Relaxed structures from a DFT study of these cases:
- a single Ru adatom on bare wurtzite ZnO(10-10)
- a 2-atom Ru cluster on bare wurtzite ZnO(10-10)
- a 3-atom Ru cluster on bare wurtzite ZnO(10-10)
- a 4-atom Ru cluster on bare wurtzite ZnO(10-10)
- a 5-atom Ru cluster on bare wurtzite ZnO(10-10)
- a 6-atom Ru cluster on bare wurtzite ZnO(10-10)

They can include metastable forms and reference structures, such as a clean host or a free molecule. Learned potentials proposed many of the starting structures, and made any amorphous part.

A slab (O64RuZn64, net moment 4 μB), relaxed in r2SCAN+rVV10 with the first 64 atoms held:
129
Lattice="12.9027 0 0 0 10.3924 0 0 0 27.8" pbc="T T F"
O 1.607 1.972 2
O 4.833 1.972 2
O 8.059 1.972 2
O 11.284 1.972 2
O 1.607 7.168 2
O 4.833 7.168 2
O 8.059 7.168 2
O 11.284 7.168 2
Zn 1.607 0.163 2.344
Zn 4.833 0.163 2.344
Zn 8.059 0.163 2.344
Zn 11.284 0.163 2.344
Zn 1.607 5.359 2.344
Zn 4.833 5.359 2.344
Zn 8.059 5.359 2.344
Zn 11.284 5.359 2.344
Zn 3.22 2.578 2.815
Zn 6.446 2.578 2.815
Zn 9.671 2.578 2.815
Zn 12.897 2.578 2.815
Zn 3.22 7.774 2.815
Zn 6.446 7.774 2.815
Zn 9.671 7.774 2.815
Zn 12.897 7.774 2.815
O 3.22 4.541 2.964
O 6.446 4.541 2.964
O 9.671 4.541 2.964
O 12.897 4.541 2.964
O 3.22 9.737 2.964
O 6.446 9.737 2.964
O 9.671 9.737 2.964
O 12.897 9.737 2.964
O 3.22 1.941 4.765
O 6.446 1.941 4.765
O 9.671 1.941 4.765
O 12.897 1.941 4.765
O 3.22 7.137 4.765
O 6.446 7.137 4.765
O 9.671 7.137 4.765
O 12.897 7.137 4.765
Zn 3.22 5.179 4.878
Zn 6.446 5.179 4.878
Zn 9.671 5.179 4.878
Zn 12.897 5.179 4.878
Zn 3.22 10.376 4.878
Zn 6.446 10.376 4.878
Zn 9.671 10.376 4.878
Zn 12.897 10.376 4.878
Zn 1.607 2.556 5.675
Zn 4.833 2.556 5.675
Zn 8.059 2.556 5.675
Zn 11.284 2.556 5.675
Zn 1.607 7.752 5.675
Zn 4.833 7.752 5.675
Zn 8.059 7.752 5.675
Zn 11.284 7.752 5.675
O 1.607 4.53 5.758
O 4.833 4.53 5.758
O 8.059 4.53 5.758
O 11.284 4.53 5.758
O 1.607 9.726 5.758
O 4.833 9.726 5.758
O 8.059 9.726 5.758
O 11.284 9.726 5.758
O 8.025 1.921 7.55
O 11.318 1.921 7.55
O 1.605 1.941 7.569
O 4.836 1.941 7.569
Zn 8.015 5.184 7.598
Zn 11.328 5.184 7.597
O 1.582 7.139 7.584
O 4.858 7.139 7.584
O 8.054 7.142 7.555
O 11.289 7.142 7.555
Zn 1.608 10.348 7.644
Zn 4.832 10.348 7.644
Zn 8.03 10.339 7.635
Zn 11.312 10.338 7.635
Zn 1.597 5.165 7.655
Zn 4.843 5.165 7.655
O 9.672 4.428 8.34
Zn 9.672 2.461 8.408
Zn 3.22 2.595 8.438
Zn 9.671 7.852 8.419
Zn 6.443 2.583 8.462
Zn 12.9 2.583 8.462
Zn 3.22 7.766 8.453
Zn 6.479 7.779 8.525
Zn 12.864 7.779 8.524
O 3.22 9.731 8.547
O 9.671 9.797 8.527
O 6.465 4.549 8.602
O 12.877 4.549 8.602
O 3.22 4.556 8.566
O 0.005 9.743 8.563
O 6.435 9.742 8.563
Zn 9.671 5.155 10.081
O 9.671 7.089 10.206
O 3.221 1.951 10.353
O 6.486 1.954 10.393
O 9.672 1.951 10.365
O 12.857 1.955 10.393
O 3.22 7.151 10.387
O 6.506 7.168 10.436
O 12.838 7.167 10.436
Zn 3.219 5.183 10.526
Zn 6.475 5.223 10.538
Zn 12.868 5.223 10.538
Zn 6.488 10.338 10.518
Zn 9.671 10.321 10.504
Zn 12.854 10.339 10.518
Zn 3.22 10.368 10.489
Zn 1.601 2.749 10.966
Zn 4.84 2.75 10.966
Zn 8.078 2.793 10.992
Zn 11.266 2.795 10.992
Zn 1.582 7.968 10.984
Zn 4.858 7.967 10.984
O 1.577 4.563 11.313
O 4.862 4.564 11.312
O 8.201 4.645 11.348
O 11.142 4.646 11.35
Zn 8.173 7.816 11.348
Zn 11.17 7.815 11.346
O 8.076 9.692 11.303
O 11.266 9.691 11.302
O 1.602 9.788 11.303
O 4.838 9.787 11.303
Ru 9.67 5.935 12.582

A slab (O64RuZn64, net moment 4 μB), relaxed in r2SCAN+rVV10 with the first 64 atoms held:
129
Lattice="12.9027 0 0 0 10.3924 0 0 0 27.8" pbc="T T F"
O 1.607 1.972 2
O 4.833 1.972 2
O 8.059 1.972 2
O 11.284 1.972 2
O 1.607 7.168 2
O 4.833 7.168 2
O 8.059 7.168 2
O 11.284 7.168 2
Zn 1.607 0.163 2.344
Zn 4.833 0.163 2.344
Zn 8.059 0.163 2.344
Zn 11.284 0.163 2.344
Zn 1.607 5.359 2.344
Zn 4.833 5.359 2.344
Zn 8.059 5.359 2.344
Zn 11.284 5.359 2.344
Zn 3.22 2.578 2.815
Zn 6.446 2.578 2.815
Zn 9.671 2.578 2.815
Zn 12.897 2.578 2.815
Zn 3.22 7.774 2.815
Zn 6.446 7.774 2.815
Zn 9.671 7.774 2.815
Zn 12.897 7.774 2.815
O 3.22 4.541 2.964
O 6.446 4.541 2.964
O 9.671 4.541 2.964
O 12.897 4.541 2.964
O 3.22 9.737 2.964
O 6.446 9.737 2.964
O 9.671 9.737 2.964
O 12.897 9.737 2.964
O 3.22 1.941 4.765
O 6.446 1.941 4.765
O 9.671 1.941 4.765
O 12.897 1.941 4.765
O 3.22 7.137 4.765
O 6.446 7.137 4.765
O 9.671 7.137 4.765
O 12.897 7.137 4.765
Zn 3.22 5.179 4.878
Zn 6.446 5.179 4.878
Zn 9.671 5.179 4.878
Zn 12.897 5.179 4.878
Zn 3.22 10.376 4.878
Zn 6.446 10.376 4.878
Zn 9.671 10.376 4.878
Zn 12.897 10.376 4.878
Zn 1.607 2.556 5.675
Zn 4.833 2.556 5.675
Zn 8.059 2.556 5.675
Zn 11.284 2.556 5.675
Zn 1.607 7.752 5.675
Zn 4.833 7.752 5.675
Zn 8.059 7.752 5.675
Zn 11.284 7.752 5.675
O 1.607 4.53 5.758
O 4.833 4.53 5.758
O 8.059 4.53 5.758
O 11.284 4.53 5.758
O 1.607 9.726 5.758
O 4.833 9.726 5.758
O 8.059 9.726 5.758
O 11.284 9.726 5.758
O 1.571 1.921 7.55
O 4.869 1.921 7.55
O 8.056 1.942 7.57
O 11.287 1.942 7.57
Zn 1.563 5.184 7.597
Zn 4.877 5.184 7.597
O 1.603 7.143 7.555
O 4.838 7.143 7.555
O 8.031 7.14 7.586
O 11.312 7.14 7.586
Zn 1.573 10.34 7.635
Zn 4.867 10.34 7.635
Zn 8.06 10.348 7.645
Zn 11.283 10.348 7.645
Zn 8.047 5.167 7.656
Zn 11.296 5.167 7.656
O 3.22 4.422 8.336
Zn 3.22 2.452 8.408
Zn 9.671 2.599 8.438
Zn 3.22 7.865 8.412
Zn 6.449 2.583 8.465
Zn 12.894 2.583 8.466
Zn 0.03 7.78 8.532
Zn 6.41 7.78 8.531
Zn 9.671 7.766 8.453
O 9.671 9.73 8.548
O 3.22 9.809 8.526
O 0.016 4.55 8.607
O 6.424 4.55 8.607
O 9.671 4.559 8.567
O 6.458 9.743 8.568
O 12.885 9.743 8.568
Zn 3.219 5.17 10.063
O 3.22 7.096 10.197
O 0.039 1.959 10.397
O 3.22 1.957 10.368
O 6.402 1.959 10.397
O 9.671 1.957 10.353
O 0.056 7.174 10.443
O 6.384 7.174 10.443
O 9.672 7.156 10.39
Zn 0.02 5.231 10.541
Zn 6.42 5.232 10.541
Zn 9.671 5.188 10.53
Zn 0.043 10.34 10.525
Zn 3.22 10.325 10.506
Zn 6.398 10.34 10.525
Zn 9.671 10.373 10.489
Zn 8.051 2.748 10.97
Zn 11.292 2.747 10.97
Zn 1.627 2.805 10.992
Zn 4.813 2.805 10.992
Zn 8.032 7.975 10.986
Zn 11.311 7.975 10.986
O 8.029 4.564 11.316
O 11.313 4.563 11.316
O 1.755 4.657 11.345
O 4.684 4.657 11.345
O 1.629 9.687 11.306
O 4.812 9.687 11.306
O 8.054 9.795 11.306
O 11.289 9.796 11.306
Zn 1.735 7.81 11.359
Zn 4.706 7.811 11.36
Ru 3.223 5.92 12.575

A slab (O64RuZn64, net moment 4 μB), relaxed in r2SCAN+rVV10 with the first 64 atoms held:
129
Lattice="12.9027 0 0 0 10.3924 0 0 0 27.8" pbc="T T F"
O 1.607 1.972 2
O 4.833 1.972 2
O 8.059 1.972 2
O 11.284 1.972 2
O 1.607 7.168 2
O 4.833 7.168 2
O 8.059 7.168 2
O 11.284 7.168 2
Zn 1.607 0.163 2.344
Zn 4.833 0.163 2.344
Zn 8.059 0.163 2.344
Zn 11.284 0.163 2.344
Zn 1.607 5.359 2.344
Zn 4.833 5.359 2.344
Zn 8.059 5.359 2.344
Zn 11.284 5.359 2.344
Zn 3.22 2.578 2.815
Zn 6.446 2.578 2.815
Zn 9.671 2.578 2.815
Zn 12.897 2.578 2.815
Zn 3.22 7.774 2.815
Zn 6.446 7.774 2.815
Zn 9.671 7.774 2.815
Zn 12.897 7.774 2.815
O 3.22 4.541 2.964
O 6.446 4.541 2.964
O 9.671 4.541 2.964
O 12.897 4.541 2.964
O 3.22 9.737 2.964
O 6.446 9.737 2.964
O 9.671 9.737 2.964
O 12.897 9.737 2.964
O 3.22 1.941 4.765
O 6.446 1.941 4.765
O 9.671 1.941 4.765
O 12.897 1.941 4.765
O 3.22 7.137 4.765
O 6.446 7.137 4.765
O 9.671 7.137 4.765
O 12.897 7.137 4.765
Zn 3.22 5.179 4.878
Zn 6.446 5.179 4.878
Zn 9.671 5.179 4.878
Zn 12.897 5.179 4.878
Zn 3.22 10.376 4.878
Zn 6.446 10.376 4.878
Zn 9.671 10.376 4.878
Zn 12.897 10.376 4.878
Zn 1.607 2.556 5.675
Zn 4.833 2.556 5.675
Zn 8.059 2.556 5.675
Zn 11.284 2.556 5.675
Zn 1.607 7.752 5.675
Zn 4.833 7.752 5.675
Zn 8.059 7.752 5.675
Zn 11.284 7.752 5.675
O 1.607 4.53 5.758
O 4.833 4.53 5.758
O 8.059 4.53 5.758
O 11.284 4.53 5.758
O 1.607 9.726 5.758
O 4.833 9.726 5.758
O 8.059 9.726 5.758
O 11.284 9.726 5.758
O 1.626 1.933 7.544
O 11.265 1.933 7.544
O 4.814 1.947 7.583
O 8.077 1.947 7.583
Zn 1.648 5.165 7.612
Zn 11.243 5.165 7.612
O 1.62 7.134 7.559
O 4.83 7.118 7.563
O 8.062 7.118 7.564
O 11.272 7.134 7.559
Zn 1.617 10.359 7.638
Zn 4.829 10.361 7.641
Zn 8.062 10.361 7.641
Zn 11.274 10.358 7.638
Zn 4.827 5.139 7.657
Zn 8.064 5.139 7.657
Zn 12.896 2.563 8.415
O 12.897 4.534 8.437
Zn 6.446 7.771 8.44
Zn 12.897 7.799 8.4
Zn 3.19 2.574 8.503
Zn 6.446 2.574 8.451
Zn 9.701 2.573 8.504
Zn 3.227 7.776 8.457
Zn 9.665 7.776 8.458
O 6.446 9.732 8.544
O 12.897 9.739 8.523
O 3.209 4.54 8.596
O 6.446 4.534 8.57
O 9.682 4.539 8.596
O 3.223 9.736 8.564
O 9.668 9.735 8.564
O 12.896 1.932 10.248
Zn 12.898 5.211 10.244
O 12.897 7.157 10.315
O 6.445 1.941 10.377
O 3.167 1.973 10.429
O 9.723 1.972 10.429
O 3.204 7.104 10.372
O 6.446 7.126 10.358
O 9.688 7.103 10.373
Zn 3.178 5.134 10.541
Zn 9.713 5.133 10.541
Zn 6.446 5.159 10.523
Zn 3.216 10.387 10.509
Zn 6.446 10.36 10.493
Zn 9.675 10.386 10.508
Zn 12.897 10.383 10.462
Zn 4.823 2.742 11.001
Zn 8.067 2.741 11.002
Zn 4.823 7.938 10.967
Zn 8.069 7.936 10.967
Zn 1.605 7.966 10.968
Zn 11.288 7.965 10.969
Zn 1.534 2.573 11.272
Zn 11.355 2.567 11.279
O 1.484 4.578 11.346
O 4.813 4.561 11.334
O 8.078 4.561 11.334
O 11.407 4.573 11.343
O 8.062 9.75 11.302
O 1.597 9.772 11.313
O 4.829 9.751 11.302
O 11.294 9.771 11.311
Ru 12.892 3.925 12.831

A slab (O64RuZn64, net moment 2 μB), relaxed in r2SCAN+rVV10 with the first 64 atoms held:
129
Lattice="12.9027 0 0 0 10.3924 0 0 0 27.8" pbc="T T F"
O 1.607 1.972 2
O 4.833 1.972 2
O 8.059 1.972 2
O 11.284 1.972 2
O 1.607 7.168 2
O 4.833 7.168 2
O 8.059 7.168 2
O 11.284 7.168 2
Zn 1.607 0.163 2.344
Zn 4.833 0.163 2.344
Zn 8.059 0.163 2.344
Zn 11.284 0.163 2.344
Zn 1.607 5.359 2.344
Zn 4.833 5.359 2.344
Zn 8.059 5.359 2.344
Zn 11.284 5.359 2.344
Zn 3.22 2.578 2.815
Zn 6.446 2.578 2.815
Zn 9.671 2.578 2.815
Zn 12.897 2.578 2.815
Zn 3.22 7.774 2.815
Zn 6.446 7.774 2.815
Zn 9.671 7.774 2.815
Zn 12.897 7.774 2.815
O 3.22 4.541 2.964
O 6.446 4.541 2.964
O 9.671 4.541 2.964
O 12.897 4.541 2.964
O 3.22 9.737 2.964
O 6.446 9.737 2.964
O 9.671 9.737 2.964
O 12.897 9.737 2.964
O 3.22 1.941 4.765
O 6.446 1.941 4.765
O 9.671 1.941 4.765
O 12.897 1.941 4.765
O 3.22 7.137 4.765
O 6.446 7.137 4.765
O 9.671 7.137 4.765
O 12.897 7.137 4.765
Zn 3.22 5.179 4.878
Zn 6.446 5.179 4.878
Zn 9.671 5.179 4.878
Zn 12.897 5.179 4.878
Zn 3.22 10.376 4.878
Zn 6.446 10.376 4.878
Zn 9.671 10.376 4.878
Zn 12.897 10.376 4.878
Zn 1.607 2.556 5.675
Zn 4.833 2.556 5.675
Zn 8.059 2.556 5.675
Zn 11.284 2.556 5.675
Zn 1.607 7.752 5.675
Zn 4.833 7.752 5.675
Zn 8.059 7.752 5.675
Zn 11.284 7.752 5.675
O 1.607 4.53 5.758
O 4.833 4.53 5.758
O 8.059 4.53 5.758
O 11.284 4.53 5.758
O 1.607 9.726 5.758
O 4.833 9.726 5.758
O 8.059 9.726 5.758
O 11.284 9.726 5.758
O 8.096 1.937 7.54
O 8.062 7.124 7.546
O 1.615 1.941 7.574
O 4.814 1.937 7.558
O 11.266 1.946 7.58
Zn 4.763 5.195 7.577
Zn 8.13 5.159 7.608
O 1.622 7.119 7.571
O 11.276 7.109 7.551
O 4.845 7.155 7.565
Zn 1.608 10.348 7.644
Zn 4.815 10.357 7.637
Zn 8.098 10.362 7.629
Zn 11.283 10.354 7.648
Zn 1.606 5.144 7.669
Zn 11.241 5.135 7.691
O 6.422 4.465 8.321
Zn 6.469 2.489 8.429
Zn 12.889 2.576 8.448
Zn 12.885 7.752 8.441
Zn 6.485 7.88 8.401
Zn 3.225 2.599 8.457
Zn 9.655 2.569 8.518
Zn 3.228 7.766 8.471
Zn 9.66 7.778 8.472
O 12.9 9.719 8.541
O 6.456 9.814 8.523
O 12.891 4.535 8.572
O 3.248 4.562 8.626
O 3.218 9.728 8.563
O 9.68 9.741 8.563
O 9.629 4.532 8.679
Zn 6.42 5.326 9.977
O 6.554 1.91 10.323
O 9.712 7.098 10.301
O 6.415 7.231 10.266
O 0.002 1.934 10.368
O 9.583 1.918 10.425
O 3.249 1.993 10.387
O 0.008 7.118 10.364
O 3.287 7.109 10.405
Zn 3.222 0.012 10.496
Zn 12.877 5.154 10.537
Zn 0.002 10.348 10.492
Zn 6.562 10.322 10.51
Zn 9.607 10.307 10.544
Zn 3.337 5.149 10.593
Zn 9.56 5.186 10.722
Zn 4.935 2.63 10.998
Zn 11.246 2.682 10.981
Zn 1.596 2.776 10.98
Zn 1.633 7.916 10.964
Zn 11.272 7.95 10.954
Zn 4.856 8.071 10.955
Zn 8.069 2.868 11.168
O 11.248 4.501 11.312
O 1.661 4.59 11.317
O 8.067 9.533 11.335
O 1.627 9.735 11.283
O 11.285 9.765 11.296
O 4.864 9.874 11.308
O 5.076 4.479 11.415
Zn 8.1 7.656 11.369
Ru 7.053 4.841 12.191
O 8.443 5.993 12.468

A slab (O64RuZn64, net moment 4 μB), relaxed in PBEsol with the first 64 atoms held:
129
Lattice="12.9027 0 0 0 10.3924 0 0 0 27.8" pbc="T T F"
O 1.607 1.972 2
O 4.833 1.972 2
O 8.059 1.972 2
O 11.284 1.972 2
O 1.607 7.168 2
O 4.833 7.168 2
O 8.059 7.168 2
O 11.284 7.168 2
Zn 1.607 0.163 2.344
Zn 4.833 0.163 2.344
Zn 8.059 0.163 2.344
Zn 11.284 0.163 2.344
Zn 1.607 5.359 2.344
Zn 4.833 5.359 2.344
Zn 8.059 5.359 2.344
Zn 11.284 5.359 2.344
Zn 3.22 2.578 2.815
Zn 6.446 2.578 2.815
Zn 9.671 2.578 2.815
Zn 12.897 2.578 2.815
Zn 3.22 7.774 2.815
Zn 6.446 7.774 2.815
Zn 9.671 7.774 2.815
Zn 12.897 7.774 2.815
O 3.22 4.541 2.964
O 6.446 4.541 2.964
O 9.671 4.541 2.964
O 12.897 4.541 2.964
O 3.22 9.737 2.964
O 6.446 9.737 2.964
O 9.671 9.737 2.964
O 12.897 9.737 2.964
O 3.22 1.941 4.765
O 6.446 1.941 4.765
O 9.671 1.941 4.765
O 12.897 1.941 4.765
O 3.22 7.137 4.765
O 6.446 7.137 4.765
O 9.671 7.137 4.765
O 12.897 7.137 4.765
Zn 3.22 5.179 4.878
Zn 6.446 5.179 4.878
Zn 9.671 5.179 4.878
Zn 12.897 5.179 4.878
Zn 3.22 10.376 4.878
Zn 6.446 10.376 4.878
Zn 9.671 10.376 4.878
Zn 12.897 10.376 4.878
Zn 1.607 2.556 5.675
Zn 4.833 2.556 5.675
Zn 8.059 2.556 5.675
Zn 11.284 2.556 5.675
Zn 1.607 7.752 5.675
Zn 4.833 7.752 5.675
Zn 8.059 7.752 5.675
Zn 11.284 7.752 5.675
O 1.607 4.53 5.758
O 4.833 4.53 5.758
O 8.059 4.53 5.758
O 11.284 4.53 5.758
O 1.607 9.726 5.758
O 4.833 9.726 5.758
O 8.059 9.726 5.758
O 11.284 9.726 5.758
O 1.57 1.92 7.555
O 4.869 1.92 7.555
O 8.055 1.942 7.576
O 11.288 1.942 7.576
Zn 1.557 5.186 7.597
Zn 4.883 5.186 7.597
O 1.599 7.145 7.56
O 4.841 7.145 7.56
O 8.03 7.141 7.592
O 11.312 7.141 7.592
Zn 1.573 10.337 7.639
Zn 4.867 10.337 7.639
Zn 8.049 5.167 7.66
Zn 11.294 5.167 7.66
Zn 8.059 10.345 7.651
Zn 11.284 10.345 7.651
O 3.22 4.412 8.326
Zn 3.22 2.44 8.421
Zn 9.671 2.598 8.448
Zn 3.22 7.87 8.409
Zn 6.449 2.58 8.479
Zn 12.894 2.58 8.479
Zn 0.029 7.782 8.547
Zn 6.41 7.782 8.547
Zn 9.671 7.766 8.464
O 3.22 9.812 8.544
O 0.016 4.551 8.621
O 6.424 4.55 8.621
O 9.671 4.56 8.582
O 6.456 9.747 8.585
O 9.671 9.733 8.561
O 12.886 9.747 8.585
Zn 3.22 5.171 10.037
O 3.22 7.088 10.192
O 0.043 1.958 10.419
O 3.22 1.957 10.392
O 6.398 1.958 10.419
O 9.671 1.955 10.369
O 9.671 7.155 10.407
Zn 6.429 5.24 10.55
O 0.059 7.178 10.464
O 6.381 7.178 10.464
Zn 3.22 10.315 10.532
Zn 9.671 10.371 10.508
Zn 0.011 5.24 10.55
Zn 9.671 5.187 10.55
Zn 0.047 10.334 10.551
Zn 6.393 10.333 10.55
Zn 1.627 2.822 10.998
Zn 4.813 2.821 10.998
Zn 8.05 2.761 10.968
Zn 11.292 2.761 10.968
Zn 8.032 7.989 10.986
Zn 11.311 7.989 10.986
O 8.027 4.571 11.346
O 11.315 4.571 11.346
O 1.63 9.684 11.342
O 4.809 9.683 11.342
O 8.053 9.804 11.336
O 11.289 9.805 11.336
O 1.764 4.678 11.379
O 4.677 4.678 11.379
Zn 1.75 7.805 11.388
Zn 4.69 7.805 11.39
Ru 3.221 5.883 12.511

A slab (O64RuZn64, net moment 4 μB), relaxed in rev-vdW-DF2 with the first 64 atoms held:
129
Lattice="12.9027 0 0 0 10.3924 0 0 0 27.8" pbc="T T F"
O 1.607 1.972 2
O 4.833 1.972 2
O 8.059 1.972 2
O 11.284 1.972 2
O 1.607 7.168 2
O 4.833 7.168 2
O 8.059 7.168 2
O 11.284 7.168 2
Zn 1.607 0.163 2.344
Zn 4.833 0.163 2.344
Zn 8.059 0.163 2.344
Zn 11.284 0.163 2.344
Zn 1.607 5.359 2.344
Zn 4.833 5.359 2.344
Zn 8.059 5.359 2.344
Zn 11.284 5.359 2.344
Zn 3.22 2.578 2.815
Zn 6.446 2.578 2.815
Zn 9.671 2.578 2.815
Zn 12.897 2.578 2.815
Zn 3.22 7.774 2.815
Zn 6.446 7.774 2.815
Zn 9.671 7.774 2.815
Zn 12.897 7.774 2.815
O 3.22 4.541 2.964
O 6.446 4.541 2.964
O 9.671 4.541 2.964
O 12.897 4.541 2.964
O 3.22 9.737 2.964
O 6.446 9.737 2.964
O 9.671 9.737 2.964
O 12.897 9.737 2.964
O 3.22 1.941 4.765
O 6.446 1.941 4.765
O 9.671 1.941 4.765
O 12.897 1.941 4.765
O 3.22 7.137 4.765
O 6.446 7.137 4.765
O 9.671 7.137 4.765
O 12.897 7.137 4.765
Zn 3.22 5.179 4.878
Zn 6.446 5.179 4.878
Zn 9.671 5.179 4.878
Zn 12.897 5.179 4.878
Zn 3.22 10.376 4.878
Zn 6.446 10.376 4.878
Zn 9.671 10.376 4.878
Zn 12.897 10.376 4.878
Zn 1.607 2.556 5.675
Zn 4.833 2.556 5.675
Zn 8.059 2.556 5.675
Zn 11.284 2.556 5.675
Zn 1.607 7.752 5.675
Zn 4.833 7.752 5.675
Zn 8.059 7.752 5.675
Zn 11.284 7.752 5.675
O 1.607 4.53 5.758
O 4.833 4.53 5.758
O 8.059 4.53 5.758
O 11.284 4.53 5.758
O 1.607 9.726 5.758
O 4.833 9.726 5.758
O 8.059 9.726 5.758
O 11.284 9.726 5.758
O 1.572 1.923 7.576
O 4.868 1.923 7.576
O 8.055 1.944 7.596
O 11.287 1.944 7.596
Zn 1.559 5.174 7.623
Zn 4.881 5.174 7.623
O 1.601 7.146 7.583
O 4.839 7.146 7.583
O 8.033 7.141 7.613
O 11.31 7.141 7.613
Zn 8.051 5.157 7.685
Zn 11.292 5.157 7.685
Zn 1.574 10.328 7.663
Zn 4.866 10.328 7.663
Zn 8.059 10.337 7.674
Zn 11.284 10.337 7.674
O 3.22 4.425 8.403
Zn 3.22 2.44 8.473
Zn 6.449 2.57 8.532
Zn 9.671 2.585 8.506
Zn 12.894 2.57 8.532
Zn 3.22 7.847 8.479
Zn 9.671 7.755 8.522
O 9.671 4.56 8.644
Zn 0.027 7.768 8.597
Zn 6.413 7.768 8.597
O 6.456 9.746 8.641
O 9.671 9.734 8.62
O 12.886 9.746 8.641
O 3.22 9.805 8.601
O 0.015 4.552 8.677
O 6.425 4.552 8.677
Zn 3.22 5.158 10.145
O 3.22 7.092 10.293
O 9.671 1.952 10.442
O 0.035 1.954 10.486
O 3.22 1.955 10.456
O 6.405 1.954 10.486
O 0.059 7.172 10.533
O 6.381 7.172 10.533
O 9.671 7.151 10.48
Zn 0.009 5.222 10.628
Zn 6.43 5.222 10.628
Zn 9.671 5.174 10.631
Zn 0.042 10.323 10.623
Zn 3.22 10.307 10.602
Zn 6.398 10.323 10.623
Zn 9.671 10.357 10.584
Zn 8.053 2.735 11.118
Zn 11.289 2.735 11.118
Zn 1.625 2.783 11.139
Zn 4.815 2.782 11.139
Zn 8.032 7.965 11.131
Zn 11.311 7.965 11.131
O 8.027 4.564 11.469
O 11.315 4.564 11.469
O 1.757 4.658 11.489
O 4.683 4.657 11.488
Zn 1.736 7.802 11.5
Zn 4.704 7.802 11.5
O 1.629 9.693 11.456
O 4.811 9.693 11.456
O 8.055 9.798 11.455
O 11.288 9.798 11.455
Ru 3.22 5.864 12.677

A slab (O64Ru2Zn64, net moment 4 μB), relaxed in r2SCAN+rVV10 with the first 64 atoms held:
130
Lattice="12.9027 0 0 0 10.3924 0 0 0 27.8" pbc="T T F"
O 1.607 1.972 2
O 4.833 1.972 2
O 8.059 1.972 2
O 11.284 1.972 2
O 1.607 7.168 2
O 4.833 7.168 2
O 8.059 7.168 2
O 11.284 7.168 2
Zn 1.607 0.163 2.344
Zn 4.833 0.163 2.344
Zn 8.059 0.163 2.344
Zn 11.284 0.163 2.344
Zn 1.607 5.359 2.344
Zn 4.833 5.359 2.344
Zn 8.059 5.359 2.344
Zn 11.284 5.359 2.344
Zn 3.22 2.578 2.815
Zn 6.446 2.578 2.815
Zn 9.671 2.578 2.815
Zn 12.897 2.578 2.815
Zn 3.22 7.774 2.815
Zn 6.446 7.774 2.815
Zn 9.671 7.774 2.815
Zn 12.897 7.774 2.815
O 3.22 4.541 2.964
O 6.446 4.541 2.964
O 9.671 4.541 2.964
O 12.897 4.541 2.964
O 3.22 9.737 2.964
O 6.446 9.737 2.964
O 9.671 9.737 2.964
O 12.897 9.737 2.964
O 3.22 1.941 4.765
O 6.446 1.941 4.765
O 9.671 1.941 4.765
O 12.897 1.941 4.765
O 3.22 7.137 4.765
O 6.446 7.137 4.765
O 9.671 7.137 4.765
O 12.897 7.137 4.765
Zn 3.22 5.179 4.878
Zn 6.446 5.179 4.878
Zn 9.671 5.179 4.878
Zn 12.897 5.179 4.878
Zn 3.22 10.376 4.878
Zn 6.446 10.376 4.878
Zn 9.671 10.376 4.878
Zn 12.897 10.376 4.878
Zn 1.607 2.556 5.675
Zn 4.833 2.556 5.675
Zn 8.059 2.556 5.675
Zn 11.284 2.556 5.675
Zn 1.607 7.752 5.675
Zn 4.833 7.752 5.675
Zn 8.059 7.752 5.675
Zn 11.284 7.752 5.675
O 1.607 4.53 5.758
O 4.833 4.53 5.758
O 8.059 4.53 5.758
O 11.284 4.53 5.758
O 1.607 9.726 5.758
O 4.833 9.726 5.758
O 8.059 9.726 5.758
O 11.284 9.726 5.758
O 8.061 7.126 7.543
O 11.281 7.126 7.542
O 1.612 1.931 7.561
O 4.828 1.931 7.562
O 8.044 1.942 7.559
O 11.298 1.943 7.559
Zn 1.603 5.168 7.642
Zn 4.837 5.166 7.644
Zn 8.057 5.169 7.623
Zn 11.284 5.169 7.623
O 1.584 7.136 7.577
O 4.859 7.135 7.578
Zn 1.614 10.338 7.643
Zn 4.827 10.337 7.644
Zn 8.034 10.354 7.63
Zn 11.308 10.355 7.63
Zn 9.671 2.511 8.444
Zn 0.005 2.562 8.45
Zn 3.22 2.589 8.439
Zn 9.671 7.85 8.426
Zn 6.435 2.562 8.45
O 9.671 4.483 8.536
Zn 3.221 7.753 8.452
Zn 6.494 7.776 8.509
Zn 12.85 7.778 8.505
O 0.002 9.74 8.546
O 3.22 9.717 8.55
O 6.439 9.739 8.547
O 9.671 9.804 8.506
O 3.219 4.549 8.571
O 6.463 4.528 8.576
O 12.88 4.527 8.571
O 9.673 7.199 10.229
O 3.218 1.932 10.347
Zn 9.672 5.289 10.307
O 6.45 1.911 10.37
O 9.67 1.891 10.377
O 12.895 1.912 10.369
Zn 0.047 5.217 10.45
O 3.221 7.129 10.382
O 6.485 7.145 10.398
O 12.861 7.147 10.393
Zn 3.217 5.168 10.535
Zn 6.393 5.215 10.456
Zn 9.671 10.227 10.486
Zn 3.22 10.35 10.491
Zn 6.482 10.288 10.51
Zn 12.862 10.29 10.509
Zn 11.281 2.649 10.994
Zn 1.609 2.724 10.984
Zn 4.831 2.719 10.98
Zn 8.061 2.654 10.995
Zn 4.859 7.949 10.98
Zn 1.583 7.952 10.978
O 1.587 4.537 11.343
O 4.848 4.533 11.338
O 8.066 9.664 11.307
O 11.278 9.666 11.306
O 1.609 9.768 11.315
O 4.831 9.765 11.313
O 8.074 4.52 11.357
O 11.273 4.517 11.35
Zn 11.191 7.782 11.447
Zn 8.156 7.78 11.452
Ru 8.598 5.72 12.91
Ru 10.763 5.719 12.906
